Relaxed point defects in Cu2HgSnTe4 (I-42m)

Each is one defect in a periodic cell, named by the atoms that it adds and removes. Nearby atoms may have rearranged, and its site needn't be the most stable one. Unless it was free, the lattice is the bulk crystal's, which may come from another functional.

One interstitial H atom (Cu12HHg6Sn6Te24, charge +1), loosely relaxed in HSE06:
49
Lattice="3.1295 -9.3886 -6.182 3.1295 9.3886 -6.182 9.3886 -3.1295 6.182" pbc="T T T"
Cu 6.274 -3.142 -9.265
H 8.467 0.557 -8.511
Te 7.792 -4.737 -7.923
Te 4.708 -1.561 -7.936
Te 10.988 -1.59 -7.88
Te 4.718 4.701 -7.912
Te 7.595 1.757 -7.68
Sn 6.227 -6.26 -6.201
Hg 9.341 -3.17 -6.17
Sn 6.132 -0.085 -6.079
Te 7.858 -7.724 -4.491
Te 4.72 -4.7 -4.471
Te 14.027 -1.555 -4.473
Te 4.685 7.793 -4.5
Te 10.985 -4.7 -4.448
Te 7.809 -1.537 -4.429
Te 11.01 1.521 -4.414
Te 4.679 1.566 -4.417
Te 7.776 4.734 -4.433
Cu 6.583 -9.64 -3.444
Cu 3.061 -6.221 -3.205
Cu 9.441 -6.246 -3.059
Cu 6.261 -3.137 -3.084
Cu 12.518 -3.134 -3.074
Cu 3.124 -0.012 -3.076
Cu 9.399 -0.001 -3.065
Cu 6.269 3.116 -3.07
Cu 9.401 6.244 -3.089
Te 7.876 -4.653 -1.752
Te 10.943 -7.873 -1.747
Te 4.673 -1.594 -1.738
Te 10.933 -1.594 -1.73
Te 1.575 1.574 -1.744
Te 7.857 1.586 -1.738
Te 10.924 4.646 -1.744
Sn 9.384 -9.379 -0.017
Hg 12.474 -6.258 -0.01
Sn 3.127 -3.13 -0.021
Sn 9.388 -3.106 0.014
Hg 6.273 -0.007 -0.025
Hg 12.474 0.021 0.003
Sn 9.375 3.139 0.004
Hg 6.46 -6.097 0.152
Te 10.925 -4.661 1.731
Te 7.834 -1.584 1.735
Te 10.917 1.61 1.74
Cu 9.416 -6.258 3.108
Cu 9.401 -0.018 3.077
Hg 9.346 -3.106 6.139

One interstitial H atom (Cu12HHg6Sn6Te24, atomic moments summing to 0.7 μB), loosely relaxed in HSE06:
49
Lattice="3.1295 -9.3886 -6.182 3.1295 9.3886 -6.182 9.3886 -3.1295 6.182" pbc="T T T"
Cu 6.252 -3.099 -9.278
Te 7.837 1.56 -8.031
Te 7.775 -4.697 -7.93
Te 10.962 -1.557 -7.948
Te 4.707 -1.548 -7.897
Te 4.68 4.663 -7.902
Sn 6.248 -6.269 -6.234
Hg 9.288 -3.062 -6.18
Hg 15.579 -3.135 -6.184
Sn 6.224 6.226 -6.191
Sn 6.184 0.05 -6.098
Te 7.981 -7.779 -4.659
Te 4.713 -4.747 -4.497
Te 10.96 -4.661 -4.497
Te 14.009 -1.536 -4.464
Te 10.951 1.512 -4.475
Te 7.76 4.674 -4.477
Te 4.732 7.823 -4.464
Te 7.737 -1.557 -4.398
Te 4.584 1.542 -4.314
Cu 6.443 -9.339 -3.252
H 5.994 -7.725 -3.21
Cu 3.093 -6.248 -3.148
Cu 9.432 -6.249 -3.132
Cu 6.247 -3.218 -3.088
Cu 12.525 -3.157 -3.076
Cu 3.027 -0.077 -3.051
Cu 9.41 -0.054 -3.103
Cu 6.206 3.12 -3.076
Cu 12.492 3.069 -3.084
Cu 9.355 6.217 -3.13
Te 10.925 -7.871 -1.767
Te 7.857 -4.718 -1.751
Te 4.634 -1.666 -1.776
Te 7.872 1.587 -1.809
Te 10.927 -1.626 -1.718
Te 1.531 1.566 -1.731
Te 10.907 4.644 -1.749
Hg 6.377 -0.144 -0.174
Sn 9.369 -9.382 -0.036
Hg 6.252 -6.27 -0.026
Hg 12.52 -6.269 -0.042
Sn 9.388 -3.183 -0.012
Sn 9.345 3.137 -0.008
Hg 12.471 -0.041 0.053
Te 10.9 -4.742 1.721
Te 7.85 -1.635 1.706
Te 10.9 1.626 1.724
Cu 9.382 -0.018 3.057

One interstitial H atom (Cu12HHg6Sn6Te24, charge -1), relaxed in HSE06:
49
Lattice="3.1295 -9.3886 -6.182 3.1295 9.3886 -6.182 9.3886 -3.1295 6.182" pbc="T T T"
Cu 6.206 -3.152 -9.358
Cu 9.396 -0.051 -9.269
Cu 6.257 2.997 -9.312
Te 7.738 -4.739 -7.976
Te 4.755 4.694 -8.006
Te 4.719 -1.573 -7.904
Te 11.003 -1.512 -7.903
Te 7.831 1.504 -7.898
Hg 9.356 -3.064 -6.326
Sn 6.234 -6.266 -6.215
Sn 6.256 -0.024 -6.209
Sn 6.217 6.228 -6.19
Hg 15.521 -3.102 -6.121
Hg 9.406 3.02 -6.078
Hg 3.168 -3.103 -6.042
Te 10.894 -4.664 -4.586
Te 7.755 -7.805 -4.46
Te 7.747 -1.599 -4.475
Te 4.68 1.507 -4.506
Te 7.77 4.703 -4.461
Te 4.692 7.795 -4.478
Te 4.719 -4.788 -4.409
Te 13.943 -1.567 -4.423
Te 10.945 1.413 -4.403
Cu 9.316 -6.195 -3.187
Cu 6.257 -3.187 -3.055
Cu 12.472 -3.229 -3.109
Cu 9.3 -0.074 -3.079
Cu 3.126 -0.038 -3.088
Cu 6.203 3.104 -3.134
Cu 12.428 3.061 -3.091
Cu 9.344 6.25 -3.087
H 12.345 -6.383 -2.93
Te 11.327 -7.466 -2.089
Te 10.889 -1.666 -1.773
Te 7.778 1.559 -1.756
Te 7.813 -4.729 -1.683
Te 4.663 -1.63 -1.722
Te 1.568 1.521 -1.713
Te 10.899 4.655 -1.744
Sn 9.557 -9.201 -0.132
Hg 12.558 -0.046 -0.149
Sn 9.366 -3.16 0.008
Hg 6.23 -0.009 0.014
Sn 9.341 3.11 -0.041
Te 10.992 1.528 1.574
Te 7.835 -1.605 1.742
Te 10.867 -4.7 1.78
Cu 9.496 -0.073 3.005
